Relaxed structures: In0.8125Ga0.1875As/In0.0625Al0.3125Ga0.625As0.125Sb0.875 on InP(001)

Each layer is strained to the substrate's lattice, and an alloy is one quasirandom cell.

A superlattice of the two layers (Al9As26Ga18In21Sb22), relaxed in r2SCAN:
96
Lattice="8.3226 0 0 0 8.3226 0 0 0 37.2654" pbc="T T T"
Ga 4.196 4.211 0.808
In 8.29 4.21 0.768
In 4.188 8.279 0.775
In 8.275 8.272 0.815
As 2.17 4.181 2.185
As 6.155 4.269 2.302
As 2.091 8.312 2.305
As 6.207 8.201 2.424
In 2.12 2.124 3.796
In 6.204 2.11 3.811
In 2.109 6.206 3.828
Ga 6.195 6.195 3.848
As 8.222 6.223 5.242
As 0.006 2.084 5.31
As 4.158 2.177 5.427
As 4.244 6.143 5.361
Ga 4.177 4.173 6.848
In 8.308 4.171 6.85
In 8.304 8.299 6.847
In 4.174 8.307 6.855
As 2.181 4.172 8.291
As 6.141 4.158 8.315
As 6.233 0.004 8.434
As 2.085 8.319 8.409
In 2.122 2.123 9.94
In 6.207 2.121 9.945
In 2.12 6.207 9.929
In 6.204 6.203 9.934
As 0.001 6.221 11.438
As 8.317 2.097 11.471
As 4.174 2.174 11.586
As 4.161 6.156 11.555
Ga 4.176 4.184 13.006
In 8.305 4.176 13.04
In 4.176 8.31 13.044
In 8.299 8.302 13.011
As 2.198 4.165 14.441
As 6.123 4.248 14.517
As 2.069 0.003 14.564
As 6.243 8.22 14.639
In 6.203 2.111 16.045
Ga 6.192 6.194 16.038
In 2.131 2.124 16.065
In 2.122 6.203 16.064
As 8.212 6.122 17.452
As 8.319 2.19 17.562
As 4.267 6.236 17.596
As 4.178 2.086 17.7
In 8.293 8.287 18.95
Ga 4.202 4.188 19.024
Al 8.291 4.188 18.95
Al 4.201 8.298 18.981
Sb 2.07 4.201 20.539
Sb 6.261 4.174 20.627
Sb 2.163 8.287 20.62
Sb 6.171 8.308 20.701
Al 2.09 2.104 22.124
Ga 6.234 2.1 22.204
Al 2.092 6.22 22.221
Ga 6.23 6.22 22.255
Sb 0.015 2.088 23.739
Sb 4.148 2.088 23.756
Sb 0.002 6.236 23.817
Sb 4.159 6.231 23.843
Al 0.001 0.035 25.372
Ga 4.163 0.036 25.37
Ga 0.002 4.129 25.366
Ga 4.164 4.122 25.367
Sb 2.092 4.122 26.933
Sb 6.235 4.119 26.933
Sb 2.092 0.047 26.961
Sb 6.234 0.05 26.96
Ga 2.106 6.233 28.439
Ga 6.22 6.234 28.435
Ga 2.098 2.1 28.601
Ga 6.228 2.099 28.602
As 0.001 2.141 29.947
As 4.164 2.094 30.019
Sb 0.001 6.175 29.957
Sb 4.164 6.237 30.035
Al 4.163 0.125 31.497
Al 8.322 4.038 31.477
Ga 4.162 4.055 31.512
In 0.002 0.095 31.571
Sb 2.075 4.099 33.088
Sb 6.243 4.107 33.092
Sb 2.203 0.049 33.226
Sb 6.126 0.041 33.224
Al 2.114 6.195 34.675
Ga 6.192 6.195 34.674
Al 2.115 2.12 34.822
Ga 6.197 2.119 34.784
Sb 8.307 6.252 36.185
Sb 8.29 2.069 36.313
Sb 4.162 6.136 36.312
Sb 4.188 2.19 36.434
